Relaxed structures: amorphous Ge23As7Se39S31

A learned potential made each cell by melting and quenching, and DFT then relaxed it at 0 K.

A cell of the glass, with its volume free (As6Ge23S31Se39), relaxed in r2SCAN+rVV10:
99
Lattice="14.2121 0 0 0 14.2121 0 0 0 14.2121" pbc="T T T"
Se 3.914 7.78 0.154
Ge 1.909 6.491 0.287
Se 8.957 12.774 0.289
Ge 7.63 3.713 0.384
S 5.907 5.132 0.415
S 2.26 4.27 0.496
Se 4.222 13.977 0.955
Se 12.623 5.284 1.102
Se 2.152 12.784 1.333
Se 11.07 1.664 1.413
Ge 4.188 4.357 1.655
Se 0.765 0.373 1.767
S 0.896 7.775 1.831
Ge 7.558 9.07 1.979
Ge 10.071 13.839 2.075
Se 8.293 2.866 2.534
Ge 4.415 7.613 2.515
Se 6.662 11.166 2.55
S 4.706 2.475 2.741
Se 9.844 9.069 2.657
As 13.31 6.849 2.801
Se 11.667 12.292 2.878
S 6.558 7.455 3.135
S 3.652 5.712 3.355
Se 3.264 9.4 3.528
S 1.482 1.183 3.707
Se 6.387 3.475 3.773
Se 8.723 13.964 3.975
S 14.08 5.12 4.093
Ge 5.16 10.588 4.289
Se 4.349 12.821 4.371
Se 0.914 11.617 4.65
Se 9.515 9.986 4.772
As 10.306 12.304 4.849
Se 10.713 6.191 5.218
Ge 0.983 13.892 5.268
S 11.73 2.641 5.656
Ge 0.456 6.214 5.967
Se 13.999 8.482 6.012
S 5.948 9.438 6.057
As 13.249 11.607 6.194
S 13.155 13.883 6.188
Se 2.735 6.56 6.448
Se 7.282 5.511 6.503
Se 9.017 7.104 6.535
S 8.537 2.08 6.619
Ge 4.136 13.354 6.638
Ge 11.645 4.607 6.774
Se 7.377 12.768 6.861
S 2.298 0.343 6.971
Se 10.561 1.386 7.047
As 1.982 8.832 7.078
S 6.002 0.244 7.208
Ge 6.044 10.95 7.695
Se 13.741 5.05 7.779
Ge 8.342 3.9 7.943
Se 4.157 3.371 7.973
S 4.014 11.708 8.15
Se 0.397 11.399 8.207
S 10.366 4.545 8.613
S 5.629 6.73 9.238
S 7.219 9.848 9.245
S 4.239 1.577 9.278
S 1.671 8.206 9.266
Ge 5.37 4.546 9.668
S 12.427 8.223 9.675
Ge 14.191 9.587 9.706
S 7.325 3.454 9.892
S 0.852 2.918 10.072
Se 13.216 13.968 10.138
Ge 2.886 2.409 10.845
Se 10.687 11.188 11.099
S 9.28 7.62 11.184
Ge 6.052 9.616 11.159
Se 7.341 13.03 11.172
Se 4.104 10.906 11.277
Se 5.201 7.392 11.357
Ge 11.152 8.85 11.41
Ge 0.182 1.312 11.474
Se 11.979 5.21 11.606
Ge 12.822 12.126 11.619
Se 4.112 4.268 11.678
As 9.6 5.405 11.74
S 0.275 10.625 11.679
Se 10.192 1.041 11.78
As 4.997 13.084 11.886
Se 2.289 0.697 12.384
S 0.797 6.655 12.571
Ge 8.291 0.185 12.903
Se 7.618 10.226 12.869
S 13.323 2.352 13.118
Se 6.712 1.926 13.283
Ge 12.882 6.545 13.319
Ge 11.781 0.83 13.528
S 11.927 8.559 13.5
Se 12.874 12.933 13.849
S 9.361 5.041 14.014
S 7.482 8.343 14.074
S 5.366 12.514 14.063

A cell of the glass, with its volume free (As8Ge23S31Se39), relaxed in r2SCAN+rVV10:
101
Lattice="14.4369 0 0 0 14.4369 0 0 0 14.4369" pbc="T T T"
Se 13.32 8.221 0.241
Se 7.454 14.308 0.238
Se 9.779 0.008 0.436
Se 8.966 7.081 0.591
As 3.051 1.804 0.681
S 2.233 10.49 0.717
Ge 10.61 12.235 0.674
Ge 4.485 10.326 0.79
Ge 1.203 4.616 1.302
Se 3.534 5.065 1.315
Se 5.32 8.155 1.362
S 8.995 10.877 1.483
Se 0.842 2.31 1.6
Se 11.862 4.587 1.583
Ge 12.926 6.645 1.983
Ge 3.461 13.412 1.961
Se 5.42 12.041 2.065
S 12.265 12.64 2.134
As 3.222 7.306 2.238
S 4.149 1.019 2.523
Se 6.946 5.481 2.518
S 0.358 5.907 2.977
S 6.959 3.356 3.08
Se 11.299 7.888 3.219
S 11.087 1.593 3.293
Se 1.765 12.454 3.315
Se 9.502 10.869 3.632
Ge 11.291 13.858 3.746
Se 9.119 13.063 4.348
Ge 5.902 6.473 4.447
S 3.699 6.852 4.407
S 6.89 8.493 4.549
S 14.346 9.288 4.781
Ge 7.772 3.562 5.153
Ge 12.355 8.449 5.233
Ge 2.468 13.429 5.348
S 1.715 1.118 5.382
Se 4.861 13.395 5.408
As 10.977 2.082 5.513
Se 10.007 4.304 5.46
Se 12.722 13.458 5.641
S 7.445 1.462 5.784
S 13.073 2.899 5.88
Ge 14.049 0.914 6.162
Se 6.23 5.016 6.286
S 11.026 9.9 6.32
Se 2.913 10.188 6.519
Ge 7.322 8.664 6.717
Ge 0.98 8.863 6.689
S 12.369 6.831 6.789
S 1.146 6.647 6.939
Se 1.599 12.11 7.118
S 7.721 10.824 7.156
Se 8.815 6.959 7.442
Ge 10.825 8.159 7.733
Ge 5.23 13.776 7.735
As 8.402 1.367 7.844
As 3.117 6.416 7.974
S 5.598 8.498 8.123
Se 3.977 1.272 8.277
S 7.411 13.851 8.314
Se 0.374 0.45 8.366
S 14.202 9.577 8.455
Se 2.603 4.152 8.645
As 6.411 10.456 9.018
Se 4.501 11.966 9.047
Se 7.247 3.086 9.112
S 13.038 0.274 9.68
Se 13.411 4.151 9.763
S 2.952 7.838 9.761
Se 11.142 8.66 10.02
As 8.791 9.195 10.035
Ge 5.363 1.974 10.053
Ge 0.94 8.712 10.143
As 1.224 4.394 10.642
Ge 13.545 2.096 10.891
Se 10.007 4.507 11.002
S 13.953 7.335 11.173
S 1.308 2.213 11.336
Se 8.811 11.315 11.345
S 5.649 0.171 11.361
Se 1.309 10.717 11.381
S 9.049 0.893 11.467
Se 4.561 3.633 11.537
S 10.838 12.089 11.516
Se 7.829 7.803 11.689
Ge 10.227 2.551 12.326
S 11.333 5.616 12.376
Ge 7.155 1.14 12.655
Se 12.411 1.901 12.959
Se 6.497 3.441 12.961
S 4.802 10.501 12.994
Ge 2.675 9.813 13.05
Ge 0.369 7.04 13.24
Se 2.688 7.453 13.238
Se 9.371 8.587 13.325
Se 11.806 11.21 13.284
S 0.222 4.879 13.719
S 9.274 3.231 14.269
Ge 10.33 5.22 14.346
Se 2.6 14.011 14.285

A cell of the glass, with its volume free (As6Ge23S31Se39), relaxed in r2SCAN+rVV10:
99
Lattice="14.1833 0 0 0 14.1833 0 0 0 14.1833" pbc="T T T"
Se 0.953 10.341 0.003
S 1.967 2.04 0.635
S 8.556 9.33 0.74
Se 12.18 2.766 0.959
Se 3.445 12.791 1.035
Se 11.382 11.187 1.079
S 9.392 5.538 1.312
Ge 7.525 14.081 1.329
Ge 11.619 5.034 1.41
S 8.908 1.426 1.478
S 6.629 9.476 1.519
Ge 13.71 11.42 1.566
S 13.891 13.643 1.715
Ge 1.822 0.151 1.854
Ge 9.299 7.669 2.089
Se 5.238 3.07 2.229
Ge 2.878 2.877 2.484
S 11.398 8.095 2.659
S 1.876 4.859 2.76
S 6.131 13.439 2.888
Se 4.99 6.968 2.984
Se 10.679 11.964 3.2
Se 14.097 9.989 3.408
S 12.522 4.975 3.462
Se 2.318 1.1 3.979
Ge 3.309 5.838 4.163
Se 8.249 8.281 4.167
As 11.16 6.547 4.365
Ge 5.688 3.264 4.542
As 7.368 0.115 4.628
Ge 6.648 6.636 4.632
Se 3.392 11.401 4.628
Ge 12.299 10.9 4.665
Se 7.693 4.515 4.759
Se 1.971 7.452 5.278
S 4.007 4.28 5.627
S 5.779 1.36 5.706
Se 6.875 12.233 5.739
Se 13.55 12.498 5.817
Se 12.666 7.634 5.933
Ge 3.27 9.372 5.855
S 11.341 9.384 6.084
S 12.941 1.299 6.161
Se 0.336 4.549 6.357
S 5.448 9.104 6.387
As 2.338 12.294 6.648
Se 10.316 12.568 6.64
S 5.828 7.128 6.685
S 10.793 4.172 6.879
Ge 12.765 3.194 7.239
S 2.005 10.209 7.508
Ge 12.134 13.858 7.535
Ge 8.191 12.464 7.696
Se 4.308 13.091 7.974
Se 3.077 2.466 8.373
Ge 1.468 4.18 8.384
Se 9.316 7.393 8.401
Se 8.025 10.319 8.673
Ge 10.342 5.298 8.766
S 10.994 1.161 8.935
Se 2.19 6.328 8.99
Se 12.545 9.728 8.977
Se 13.966 13.246 9.023
Se 7.447 0.013 9.07
Se 13.653 3.211 9.591
S 9.094 3.814 9.884
S 12.113 6.015 9.915
Ge 11.096 8.037 9.863
Se 3.592 12.435 10.095
S 5.578 5.198 10.154
Se 4.473 10.271 10.182
Ge 9.51 0.166 10.253
Ge 14.051 0.874 10.498
Ge 3.225 2.324 10.743
Ge 3.536 5.747 10.849
As 6.778 10.609 10.766
S 13.62 10.124 10.907
S 6.939 8.335 10.981
S 5.318 1.652 11.302
S 10.114 12.463 11.268
S 1.867 0.74 11.499
Se 14.099 8.103 11.647
Se 8.912 4.921 11.798
S 2.528 4.078 11.925
S 9.081 1.383 12.053
Ge 6.577 4.73 12.11
S 3.373 7.569 12.095
Se 10.38 8.526 12.076
Se 12.625 0.679 12.375
Ge 5.508 7.972 12.672
Se 12.572 3.038 12.806
S 5.749 2.775 12.931
As 9.779 13.743 13.191
As 12.423 8.259 13.362
Se 2.126 12.187 13.38
Se 7.583 12.678 13.7
Se 12.956 5.935 13.852
Se 6.181 6.131 13.984
Se 5.32 9.944 13.986

A cell of the glass, with its volume free (As8Ge23S31Se39), relaxed in r2SCAN+rVV10:
101
Lattice="14.367 0 0 0 14.367 0 0 0 14.367" pbc="T T T"
Se 12.5 7.598 0.065
S 6.747 0.675 0.229
Se 7.688 9.642 0.203
Se 9.086 3.133 0.34
Ge 8.98 6.583 0.268
Se 10.694 4.899 0.47
Ge 0.235 6.644 0.641
Se 3.539 4.137 0.652
S 7.014 5.832 1.061
S 9.438 8.622 1.092
As 9.967 13.93 1.151
As 0.148 9.89 1.262
Se 3.337 0.084 1.532
S 0.076 4.686 1.64
S 6.411 10.311 1.885
S 1.347 8.062 1.965
S 4.671 9.243 2.043
Ge 3.813 2.303 2.121
As 2.156 4.87 2.566
Se 1.247 11.566 2.591
Se 9.108 12.272 2.649
Se 5.952 2.386 3.168
S 12.128 8.038 3.319
S 2.15 2.817 3.531
S 8.899 6.266 3.6
Se 12.184 11.632 3.672
S 4.819 8.086 3.752
Se 6.027 12.963 3.896
Se 11.778 4.253 3.97
As 8.168 13.984 4.125
Se 5.654 4.499 4.225
S 14.322 11.335 4.367
Ge 12.484 6.371 4.754
As 7.937 4.665 4.951
As 11.777 9.635 4.976
Se 9.335 9.748 5.105
S 10.999 1.269 5.154
Se 0.433 6.379 5.186
Se 2.683 13.614 5.442
Ge 9.266 7.423 5.457
Se 4.8 9.407 5.493
Ge 5 13.67 5.901
Ge 11.983 3.107 6.012
Se 2.498 9.671 6.123
S 8.686 13.028 6.103
S 5.924 1.26 6.436
S 11.246 6.979 6.522
Se 3.079 4.137 6.594
Se 7.523 6.347 6.644
Se 14.183 2.557 6.726
Ge 10.355 14.325 6.831
Ge 0.795 4.718 6.86
S 3.788 6.149 7.146
Ge 2.832 11.842 7.065
Se 12.255 12.984 7.232
Se 5.13 12.073 7.648
Se 10.885 4.168 7.821
S 9.469 0.962 8.61
Ge 5.417 1.489 8.594
S 6.351 3.517 8.692
S 0.542 5.843 8.802
Se 12.635 9.85 8.949
Se 1.445 12.263 8.935
S 3.251 1.187 8.975
Ge 2.722 6.28 9.098
S 9.288 8.085 9.095
Ge 11.496 11.917 9.206
As 11.17 2.317 9.348
Se 9.115 11.959 9.344
S 6.369 6.578 9.835
Se 3.052 8.515 9.853
S 6.217 0.093 10.15
Ge 11.168 8.514 10.224
Ge 8.624 9.826 10.339
Ge 5.45 4.612 10.399
S 3.246 4.645 10.525
Se 12.761 13.308 10.708
Ge 4.025 14.315 10.696
Se 9.816 3.644 10.849
S 12.275 6.713 10.816
Se 6.331 10.159 10.759
Se 3.032 12.154 10.797
Ge 5.133 8.06 10.917
S 10.25 9.688 11.907
Se 14.103 10.06 11.946
Se 9.143 0.098 11.965
Ge 13.619 7.732 12.311
S 6.142 3.872 12.389
S 3.65 1.224 12.49
S 8.41 6.716 12.471
Ge 11.455 13.841 12.545
Ge 10.055 2.271 12.742
Se 1.108 6.38 12.798
S 12.139 1.531 13.133
Se 4.661 7.391 13.116
Se 4.904 12.129 13.093
Ge 6.49 5.899 13.27
Se 1.399 10.303 13.601
Ge 4.663 14.224 13.942
As 8.062 13.371 13.978
Se 11.389 12.35 14.35

A cell of the glass, with its volume free (As6Ge23S31Se39), relaxed in r2SCAN+rVV10:
99
Lattice="14.2306 0 0 0 14.2306 0 0 0 14.2306" pbc="T T T"
S 3.853 2.506 0.148
S 7.981 12.218 0.186
Se 11.569 13.146 0.58
Ge 4.162 0.4 0.765
Se 14.03 2.603 1.004
S 11.247 9.601 1.118
As 4.913 9.735 1.15
Se 0.545 11.299 1.283
Ge 3.57 6.413 1.436
Ge 12.717 7.981 1.543
S 5.605 5.556 1.739
Se 11.548 5.931 1.726
Ge 12.447 11.337 1.826
S 3.273 8.493 2.157
Se 2.327 14.125 2.15
S 5.797 0.119 2.306
Se 6.854 9.203 2.521
As 13.307 1.234 2.891
Se 2.414 5.042 2.969
S 11.462 2.479 3.382
Se 14.112 8.429 3.398
As 4.726 4.43 3.521
Ge 4.145 13.513 3.555
Se 10.008 0.867 3.654
S 4.113 11.273 3.753
Ge 11.067 6.233 4.014
Ge 6.263 10.755 4.196
Se 12.162 11.653 4.2
S 10.412 8.335 4.448
Se 0.632 2.186 4.494
Se 7.796 12.539 4.525
S 9.389 4.898 4.599
Ge 12.4 9.326 4.745
S 6.903 2.2 4.776
Se 5.557 6.149 5.038
S 12.912 5.677 5.178
S 3.822 14.153 5.632
S 10.017 0.465 5.835
Ge 5.23 1.589 6.134
As 8.694 10.971 6.194
S 13.49 1.754 6.273
Se 6.536 9.901 6.409
Ge 8.194 1.619 6.535
Se 3.506 3.197 6.516
As 10.517 4.307 6.54
S 1.122 11.999 6.858
Ge 4.521 5.301 6.963
Se 13.081 9.047 7.026
Ge 12.475 6.749 7.103
Se 2.849 6.961 7.332
S 10.317 6.364 7.533
Se 6.523 0.6 7.853
Se 8.75 3.442 7.889
Se 0.503 2.139 7.999
S 2.644 11.442 8.041
Se 9.335 12.319 8.187
Se 13.771 12.554 8.37
S 13.614 5.365 8.453
S 5.957 5.132 8.663
Se 3.21 13.371 9.061
Ge 0.978 0.056 9.174
Se 7.777 8.316 9.187
Ge 2.637 6.719 9.662
Se 6.495 10.105 9.929
S 2.62 4.56 10.241
Ge 8.299 11.608 10.2
S 11.607 2.749 10.326
Ge 4.827 4.174 10.323
Ge 13.506 6.403 10.433
S 0.917 7.911 10.449
S 4.395 7.698 10.626
Se 4.8 1.823 10.706
As 10.002 5.862 10.707
Se 11.612 7.71 10.812
Se 11.806 13.408 10.774
S 7.421 13.568 10.889
Se 10.391 1.033 10.994
Se 0.657 1.115 11.299
Se 8.133 7.247 11.306
Se 9.762 10.737 11.868
Se 14.033 4.818 12.132
S 13.123 10.605 12.232
Ge 11.958 3.731 12.319
Se 6.046 4.79 12.265
Ge 3.708 7.98 12.732
S 10.176 5.009 12.812
Se 2.609 10.099 12.795
Ge 12.923 12.774 12.831
Ge 5.488 2.586 12.851
Se 0.918 13.677 12.905
Ge 6.858 13.59 13.049
Se 4.507 13.245 13.095
S 8.08 10.513 13.283
S 2.801 6.135 13.576
Ge 0.422 9.83 13.672
Se 7.433 1.547 13.758
S 5.655 8.268 13.785
Se 12.144 1.971 13.903
S 14.133 7.705 14.084

A cell of the glass, with its volume free (As8Ge23S31Se39), relaxed in r2SCAN+rVV10:
101
Lattice="14.4381 0 0 0 14.4381 0 0 0 14.4381" pbc="T T T"
S 2.382 10.957 0.056
Ge 11.326 10.385 0.342
As 10.954 2.796 0.44
S 6.847 10.944 0.582
Se 10.397 12.527 0.711
As 7.089 2.969 0.835
Ge 0.292 10.731 0.813
Ge 3.747 1.632 1.326
S 2.337 3.389 1.333
Se 5.505 12.421 1.528
Se 4.704 8.26 1.562
As 9.064 1.676 1.718
Ge 10.133 8.02 1.696
Ge 0.699 14.265 1.652
Ge 2.876 9.696 1.847
Se 7.216 5.157 1.856
S 10.914 5.932 1.994
Se 0.687 8.83 2.244
S 14.095 12.339 2.218
S 2.861 14.269 2.33
S 11.715 9.468 2.356
Se 5.747 1.772 2.539
Se 8.087 8.306 2.884
Ge 9.187 4.964 3.145
Se 12.128 1.57 3.228
Se 14.42 1.175 3.431
S 9.393 2.794 3.635
S 3.334 10.979 3.642
Se 8.999 13.864 4.022
As 11.304 13.878 4.314
Se 0.157 4.571 4.625
Se 8.971 9.331 4.784
Se 3.112 7.129 4.942
Se 3.895 3.562 4.955
As 1.734 10.136 5.008
As 10.54 7.486 5.107
S 9.15 5.729 5.262
Se 4.516 0.007 5.545
Ge 2.226 5.049 5.716
Se 0.725 12.162 5.764
Se 8.341 12.274 6.274
S 11.419 0.253 6.458
Se 13.214 4.263 6.496
Ge 3.549 1.899 6.604
Se 3.682 10.294 6.788
S 11.6 11.185 6.849
Se 6.225 7.75 6.895
S 1.378 1.448 7.006
As 3.846 7.829 7.127
S 7.996 1.464 7.272
Ge 9.419 14.152 7.265
S 5.08 13.371 7.387
Se 10.755 7.402 7.485
S 6.129 5.683 7.661
Ge 0.466 3.311 7.843
S 14.259 9.019 7.818
Ge 0.458 11.179 7.91
S 2.044 4.924 7.951
Ge 12.027 9.309 7.981
S 8.219 10.829 8.08
Ge 6.231 0.603 8.341
S 4.74 2.298 8.467
Se 2.676 10.898 8.818
Ge 11.672 12.043 8.933
Se 6.265 10.863 9.1
Se 13.924 12.76 9.344
Se 10.136 13.708 9.531
Se 13.748 2.865 9.846
S 8.914 4.126 9.795
Ge 6.334 6.146 9.869
S 11.466 10.053 10.015
S 11.689 6.316 10.17
Se 8.044 7.727 10.293
S 6.919 0.149 10.431
Se 4.181 6.982 10.474
Se 0.374 6.709 10.716
Se 6.946 4.039 10.813
Ge 9.589 5.99 10.832
Ge 6.716 12.374 10.862
Ge 0.294 4.436 11.335
Se 8.673 11.383 11.82
Se 2.333 3.377 11.867
As 12.802 6.725 12.124
Se 4.618 8.572 12.13
Se 4.768 12.114 12.178
S 13.262 4.657 12.994
S 11.555 1.269 13.212
Se 9.339 3.449 13.203
Se 9.646 5.768 13.201
Se 13.288 10.388 13.423
Se 4.058 1.077 13.477
S 7.53 14.302 13.717
Se 0.468 0.344 13.789
S 4.982 5.187 13.791
S 12.735 14.17 13.77
Ge 2.845 4.499 13.893
Ge 5.392 13.622 13.896
Ge 4.016 7.201 13.977
S 9.889 8.833 14.019
Ge 8.366 12.244 13.989
S 1.885 6.503 14.109
